Relaxed structures from a DFT study of interstitial H near the interface of amorphous Al2O3 on amorphous InGaZn4O7

They can include metastable forms and reference structures, such as a clean host or a free molecule. Learned potentials proposed many of the starting structures, and made any amorphous part.

A periodic cell (Al104Ga22HIn22O310Zn88, net moment 1 μB), relaxed in HSE06:
547
Lattice="11 11 0 -11 11 0 0 0 25.5228" pbc="T T T"
Zn 3.572 4.396 0.037
Al -7.378 12.35 0.033
Al 3.623 12.349 0.033
Zn 3.578 15.398 0.038
Zn 0.561 1.343 0.19
O -2.437 7.762 0.162
Zn 0.561 12.349 0.185
O -5.479 14.892 0.163
O 5.529 14.897 0.162
O -2.434 18.764 0.165
Al -0.303 4.592 0.336
Al -0.305 15.595 0.328
Zn 2.24 6.984 0.367
Zn -0.481 7.91 0.425
Zn -5.908 8.639 0.362
Zn 5.092 8.637 0.363
Zn 2.243 17.979 0.359
Zn -0.478 18.915 0.422
Ga -4.356 11.501 0.497
Ga 6.649 11.501 0.496
O -3.996 9.732 0.563
O 7.009 9.733 0.566
In -3.425 5.827 0.658
In -3.421 16.828 0.661
O -7.796 8.844 0.766
O 3.204 8.847 0.769
O 3.001 5.617 1.421
O -4.986 7.205 1.409
O 6.015 7.205 1.414
Zn -2.377 13.296 1.416
Zn 8.625 13.295 1.416
O 3.001 16.617 1.421
O -7.037 12.862 1.69
O 3.963 12.863 1.691
O -0.561 1.556 1.828
O -0.561 12.558 1.825
O -3.222 3.979 2.058
O -0.124 4.485 2.118
O 0.875 7.604 2.091
In -3.249 8.454 2.1
In 7.752 8.454 2.102
O -4.128 12.363 2.102
O 6.874 12.362 2.102
O -3.224 14.982 2.059
O -0.124 15.484 2.111
O 0.873 18.606 2.091
In -5.276 14.199 2.26
In 5.727 14.197 2.259
Zn 4.468 6.525 2.375
Zn 4.467 17.528 2.374
O -2.345 6.587 2.541
O -2.339 17.589 2.546
Zn 1.372 5.705 2.573
Zn -8.629 8.905 2.608
Zn 2.372 8.908 2.612
Zn 1.369 16.706 2.569
Zn -0.27 10.9 2.799
Zn 10.727 10.897 2.8
O -1.459 9.363 2.937
O -1.46 20.361 2.94
O -9.314 10.687 3.036
O 1.686 10.689 3.035
Ga -7.94 11.963 3.046
Ga 3.059 11.963 3.047
Zn 0.34 2.797 3.154
Zn 0.34 13.8 3.152
O 4.876 4.877 3.305
O 4.88 15.878 3.299
Zn -0.504 7.702 3.535
Zn -0.506 18.698 3.536
In -2.056 4.827 3.632
O -7.202 7.915 3.617
O 3.799 7.915 3.618
O -4.041 9.582 3.625
O 6.959 9.577 3.628
In -2.057 15.827 3.636
O 2.185 2.452 3.79
O -6.593 11.017 3.84
O 4.406 11.017 3.841
O 2.184 13.453 3.791
Zn -4.689 11.646 3.852
Zn 6.31 11.642 3.85
O 1.966 5.463 4.444
Zn -5.709 8.943 4.436
Zn 5.293 8.937 4.44
O -5.451 13.545 4.359
O 5.548 13.545 4.356
O 1.964 16.463 4.443
In 3.445 3.859 4.635
Ga -2.36 10.006 4.583
Ga 8.64 10.002 4.585
In 3.448 14.861 4.623
O -0.787 3.396 4.683
O -0.785 14.4 4.683
Zn -5.24 5.716 4.83
O -0.729 11.157 4.783
O 10.273 11.153 4.783
Zn -5.241 16.716 4.834
O 0.924 8.375 4.862
O 0.923 19.374 4.864
O -1.032 6.3 5.011
O -1.032 17.301 5.02
Zn 2.611 7.316 5.077
Zn 2.611 18.315 5.077
Zn -9.992 10.315 5.215
Zn 0.999 10.316 5.23
O -3.416 5.018 5.276
O -3.416 16.018 5.279
O -3.33 11.417 5.353
O 7.67 11.415 5.351
O -4.655 7.368 5.554
O 6.345 7.366 5.562
In 0.392 4.828 5.732
Zn -6.74 11.473 5.725
Zn 4.259 11.468 5.727
In 0.392 15.831 5.736
O -2.074 8.618 5.758
O -2.074 19.619 5.766
Ga -2.879 6.859 5.896
Zn -1.582 12.539 5.937
Zn 9.417 12.534 5.933
Ga -2.879 17.86 5.906
O -6.355 15.639 6.085
O 4.641 15.64 6.078
O -5.916 9.741 6.195
O 5.088 9.739 6.196
O -8.59 11.224 6.207
O 2.409 11.228 6.211
In -4.551 14.22 6.183
In 6.446 14.217 6.179
In -0.264 7.926 6.591
In -0.261 18.929 6.594
O 1.81 3.581 6.669
O 1.803 14.588 6.686
O 3.244 7.729 6.85
Zn -4.371 10.803 6.91
Zn 6.631 10.803 6.91
O 3.243 18.728 6.85
Zn 1.516 1.659 7.035
O -5.627 12.458 7.02
O 5.371 12.455 7.022
Zn 1.52 12.666 7.037
O 8.183 13.449 7.137
O -2.812 13.456 7.145
Zn -5.676 8.131 7.229
Zn 5.323 8.134 7.237
O 0.562 6.156 7.415
O 0.56 17.158 7.425
O 0.726 9.481 7.46
Zn -8.228 9.589 7.451
Zn 2.764 9.585 7.454
O 0.737 20.47 7.476
O -0.301 1.462 7.596
O -0.299 12.476 7.6
O -2.259 6.91 7.715
O -2.264 17.912 7.727
Zn 4.691 5.121 7.972
Zn 4.682 16.113 7.967
Zn 2.327 6.783 8.237
O -4.738 15.049 8.189
O 6.251 15.037 8.185
Zn 2.326 17.789 8.242
O -4.237 9.642 8.445
Zn -1.3 2.853 8.54
Ga 1.977 3.832 8.524
O -5.401 6.752 8.53
O 5.606 6.76 8.542
O 6.765 9.651 8.451
Ga 1.97 14.834 8.54
Zn 0.038 10.832 8.646
Zn -6.76 12.185 8.58
Zn 4.232 12.176 8.578
Zn -1.296 13.862 8.553
Zn 0.041 21.824 8.651
Zn -3.692 5.624 8.827
Zn -4.003 13.375 8.807
Zn 6.987 13.36 8.798
Zn -3.683 16.633 8.838
O -7.161 10.302 8.927
O 3.831 10.296 8.926
O -8.442 13.117 8.894
O 2.558 13.12 8.906
Zn -0.749 5.713 8.956
Zn -0.741 16.72 8.971
O 3.12 5.12 9.111
In -2.67 8.51 9.126
In 8.327 8.516 9.137
O 3.119 16.121 9.119
O -2.213 4.461 9.331
O 0.399 4.004 9.411
O 0.404 15.01 9.446
O -2.204 15.473 9.352
O -1.5 10.126 9.686
O 9.511 10.118 9.704
O 2.348 7.743 9.851
O -5.312 12.411 9.933
O 5.68 12.395 9.934
O 2.365 18.735 9.866
Zn -5.295 10.242 10.088
Zn 5.702 10.238 10.098
O -2.435 13.049 10.082
O 8.557 13.032 10.068
O -0.545 7.116 10.267
O -9.821 10.957 10.258
O 1.167 10.961 10.255
O -0.536 18.121 10.285
O -3.461 7.086 10.396
Zn -5.47 7.275 10.392
Zn 5.537 7.276 10.407
O -3.452 18.096 10.418
In -8.145 9.609 10.697
In 2.843 9.607 10.695
Ga -2.433 11.373 10.814
Ga 8.571 11.367 10.826
In -8.85 12.684 10.978
In 2.137 12.684 10.987
Ga -2.578 3.663 11.098
Ga 1.092 7.258 11.069
Ga -2.57 14.68 11.119
Ga 1.102 18.259 11.078
Zn 3.481 5.096 11.235
O -6.229 8.841 11.24
O 4.76 8.841 11.244
Zn 3.475 16.1 11.228
O 6.603 14.874 11.348
Zn 0.418 4.388 11.374
Zn -0.224 9.953 11.394
O -3.83 10.406 11.371
O 7.182 10.381 11.374
Ga -5.59 13.47 11.401
Ga 5.397 13.457 11.395
O -4.388 14.891 11.367
Zn 0.412 15.393 11.414
Zn -0.207 20.968 11.411
O -7.293 14.173 11.488
O 3.701 14.176 11.508
Zn -2.019 6.947 11.714
Zn -2.008 17.958 11.737
O -1.393 4.908 11.822
O -7.519 11.311 11.83
O 3.476 11.309 11.822
O -6.053 6.141 11.941
O 4.953 6.139 11.949
O -1.396 15.933 11.861
O 1.719 5.757 12.033
O 1.196 8.807 12.047
O 1.718 16.767 12.065
O 1.208 19.809 12.056
O 0.738 2.65 12.158
O -1.209 11.419 12.164
O 9.801 11.43 12.168
O 0.727 13.643 12.177
O -1.602 8.66 12.609
O -1.582 19.649 12.668
Zn -4.538 5.276 12.763
Zn -4.527 16.294 12.792
O -2.545 2.621 12.885
O -2.535 13.635 12.904
Zn 4.726 7.846 12.984
Zn -6.248 7.853 12.979
Zn -3.24 9.609 13.024
Zn 7.749 9.577 13.032
Ga -0.807 1.977 13.13
O -5.368 12.635 13.14
O 5.616 12.626 13.139
Ga -0.817 12.953 13.132
Al -6.876 11.537 13.425
Al 4.101 11.527 13.426
O -3.002 6.214 13.565
O -2.998 17.238 13.625
Zn -0.016 8.58 13.7
Zn 0.036 19.575 13.708
Zn -1.325 5.265 13.765
Zn -1.33 16.286 13.815
O 3.002 7.529 13.88
O 3.032 18.537 13.893
Al 1.994 6.067 14.021
Al 2.032 17.074 14.04
Zn 1.575 2.681 14.148
O -4.631 8.336 14.099
O 6.338 8.332 14.105
Ga -3.881 13.418 14.129
Ga 7.113 13.407 14.111
Zn 4.301 14.244 14.071
Zn -6.687 14.254 14.11
O 2.727 4.428 14.226
O 0.213 6.651 14.166
Zn 1.545 13.677 14.177
O 2.731 15.431 14.249
O -6.754 9.988 14.343
O 4.215 9.983 14.349
O -7.802 12.657 14.307
O 3.169 12.659 14.284
O 6.187 15.057 14.338
O 0.253 17.668 14.262
O 0.205 1.236 14.417
O -0.473 3.713 14.389
O -0.446 14.745 14.409
O -4.814 15.066 14.352
O 0.15 12.237 14.462
O 7.208 10.641 14.613
O -3.772 10.661 14.615
O 1.221 9.621 14.844
Al -3.384 7.307 14.919
Al 2.839 8.911 14.95
O 1.254 20.63 14.857
Al -8.127 8.927 14.953
Al -3.444 18.316 14.981
Al -5.186 9.772 15.247
Al 5.784 9.763 15.255
Al -10.627 11.002 15.568
Al 0.336 10.976 15.592
O -1.838 7.827 15.658
O -3.201 12.893 15.785
O 7.802 12.884 15.767
O -1.985 18.829 15.863
O 4.319 5.701 16.014
O 1.76 6.001 15.951
Al 0.12 6.742 15.995
O -1.307 10.389 16.013
O 9.717 10.418 15.963
Al -2.869 11.183 16.01
Al 8.128 11.174 15.982
Al 5.908 15.779 16.043
O 4.366 16.685 16.016
O 1.869 17.025 16.022
Al -0.238 3.786 16.103
Al 2.926 4.47 16.141
Al -0.235 14.774 16.125
Al -5.121 15.783 16.069
Al 0.229 17.703 16.081
O -4.146 6.391 16.205
O 4.583 14.233 16.157
O -6.407 14.259 16.178
Al 2.985 15.417 16.152
O -4.225 17.386 16.227
O 1.488 3.259 16.259
O 1.498 14.26 16.274
O -0.925 5.421 16.555
O -7.806 8.421 16.6
O 3.169 8.4 16.595
O -5.668 11.166 16.564
O 5.325 11.164 16.561
O -0.872 16.427 16.606
O -4.59 8.92 16.692
O 6.359 8.908 16.703
O -3.624 4.147 16.986
Al -1.313 8.892 17.008
O -3.598 15.175 16.985
Al -1.271 19.959 16.971
O 0.326 8.183 17.061
O 0.91 11.545 17.069
O -10.104 11.555 17.072
Al -6.158 12.79 17.116
Al 4.831 12.779 17.118
O 0.335 19.193 17.074
O -1.167 2.912 17.251
O -1.153 13.888 17.264
Al 3.511 6.509 17.419
Al 3.477 17.481 17.39
Al 1.622 2.009 17.534
Al -2.44 5.317 17.536
Al 1.615 13.002 17.545
Al -3.042 13.549 17.535
Al 7.95 13.517 17.522
Al -2.431 16.367 17.555
Al -4.635 7.464 17.748
O 7.735 11.025 17.729
Al 6.42 7.457 17.789
Al 1.899 8.645 17.829
O -3.271 11.038 17.755
Al 1.928 19.659 17.835
O 3.041 4.75 17.925
O -7.713 12.536 17.945
O 3.073 15.718 17.936
H -2.205 7.503 18.032
Al 6.081 10.246 17.977
Al -4.913 10.262 17.984
O 3.282 12.532 17.955
O 6.16 13.335 18.212
O -4.835 13.351 18.212
O -5.996 6.552 18.42
O 5.023 6.562 18.441
O -3.295 6.547 18.562
O 2.416 7.203 18.637
O -3.217 17.603 18.559
O 2.412 18.197 18.625
O -1.435 9.545 18.698
O -1.517 20.439 18.668
O -8.781 10.042 18.841
O 2.2 10.027 18.844
O 1.09 2.953 18.923
O 1.092 13.948 18.937
Al -0.801 3.081 19.102
O -1.827 4.596 19.111
O -5.037 8.814 19.053
O 5.988 8.821 19.078
O -2.219 12.933 19.111
O 8.791 12.907 19.087
Al -0.801 14.092 19.118
O -1.82 15.596 19.11
Al 8.942 11.145 19.238
Al 3.322 11.323 19.249
O -5.908 11.135 19.335
O 5.084 11.126 19.324
Al -2.049 11.181 19.257
Al -7.667 11.345 19.253
Al 2.507 4.2 19.482
Al 2.506 15.186 19.49
Al -5.262 14.109 19.725
Al 5.733 14.101 19.72
O -4.549 4.698 20.061
O 1.136 5.296 20.086
Al -5.816 5.941 20.069
Al 5.192 5.939 20.083
Al -0.999 8.537 20.063
O -7.06 14.122 20.097
O 3.944 14.118 20.112
O -4.547 15.701 20.057
O 1.14 16.301 20.073
O 0.731 19.42 20.15
Al -0.995 19.519 20.065
Al -2.827 5.606 20.188
O 0.723 8.408 20.175
Al -2.821 16.641 20.153
Al 2.029 6.967 20.342
O -0.308 11.292 20.298
O 10.673 11.257 20.259
Al 2.03 17.963 20.334
O -1.76 7.057 20.438
Al -9.819 10.153 20.421
Al 1.174 10.153 20.433
O -1.676 18.016 20.464
O 3.573 5.584 20.639
Al 5.05 8.646 20.57
Al -5.955 8.651 20.563
O -3.238 10.824 20.567
O 7.758 10.816 20.556
O 3.572 16.586 20.637
O -8.555 11.429 20.787
O 2.459 11.412 20.793
O -0.466 3.029 20.94
Al 6.104 11.347 20.854
Al -4.89 11.358 20.873
O -7.681 8.339 20.973
O 3.323 8.336 20.98
O -0.47 14.052 20.958
O -5.106 13.08 21.149
O 5.905 13.07 21.142
O -5.141 7.162 21.178
O 5.862 7.161 21.191
Al 0.585 4.346 21.429
Al 0.574 15.38 21.431
O -1.477 20.2 21.646
Al -0.253 1.427 21.667
O -1.467 9.205 21.656
O -5.693 9.989 21.658
O 5.308 9.989 21.66
Al -0.248 12.455 21.687
Al -6.76 13.647 21.844
Al 4.263 13.634 21.848
O 2.206 3.753 22.045
O -2.587 5.549 22.026
O 2.189 14.772 22.044
O -2.623 16.56 22.023
O 1.847 6.64 22.143
O 1.839 17.645 22.136
Al -1.973 7.317 22.183
Al -2.581 10.506 22.232
Al 8.406 10.495 22.226
Al -1.969 18.307 22.188
O -10.053 10.089 22.357
O 0.962 10.075 22.372
Al 3.291 5.341 22.509
O -1.758 12.146 22.541
O 9.238 12.134 22.522
Al 3.288 16.339 22.505
Al -8.651 11.329 22.578
Al 2.356 11.322 22.582
Al -8.016 8.071 22.741
Al 2.988 8.072 22.747
O -7.043 12.155 22.766
O 3.965 12.153 22.772
O -6.282 15.089 22.818
O 4.72 15.083 22.817
O 1.066 1.627 22.931
O 1.081 12.627 22.936
O -0.194 4.8 22.969
O -3.367 7.938 23.004
O 7.637 7.942 23.006
O -4.16 11.336 22.989
O 6.842 11.33 22.993
O -0.212 15.834 22.965
Al -5.023 7.223 23.077
Al 5.982 7.221 23.082
O -6.782 6.83 23.154
O 4.221 6.829 23.163
Al -2.025 4.584 23.35
O -0.556 7.49 23.255
Al -2.043 15.599 23.341
O -0.558 18.504 23.266
Al -0.378 9.309 23.366
Al -5.931 10.571 23.379
Al 5.075 10.569 23.382
O -3.441 14.393 23.401
O 7.568 14.388 23.397
Al -0.382 20.318 23.365
O 3.269 9.849 23.484
O -7.741 9.851 23.475
Al -3.103 12.674 23.55
Al 7.904 12.665 23.546
Al 0.824 17.367 23.65
Al 0.83 6.359 23.651
Al 1.647 3.274 23.773
Al 1.657 14.274 23.771
O -2.033 9.95 23.894
O 8.967 9.954 23.891
Al -4.956 15.225 24.001
Al 6.05 15.222 23.997
O 2.284 5.093 24.084
O -5.244 8.872 24.08
O 5.761 8.871 24.085
O 2.287 16.098 24.085
O -4.454 5.883 24.201
O 1.945 7.871 24.215
O -4.455 16.884 24.212
O 1.945 18.874 24.21
Al -3.299 8.893 24.546
Al 7.704 8.895 24.549
O -7.984 13.74 24.762
O 3.023 13.742 24.763
Al -8.877 9.575 24.993
Al 2.122 9.575 24.994
O 0.398 3.169 25.102
O -1.916 4.747 25.126
O 0.301 9.534 25.077
O -5.951 11.414 25.075
O 5.052 11.415 25.078
O 0.4 14.174 25.09
O -1.918 15.75 25.121
O 0.303 20.542 25.074
O -2.988 12.481 25.27
O 8.018 12.48 25.268
O 0.349 6.159 25.416
O 0.351 17.163 25.416
O -8.822 11.323 25.492
O 2.176 11.325 25.489
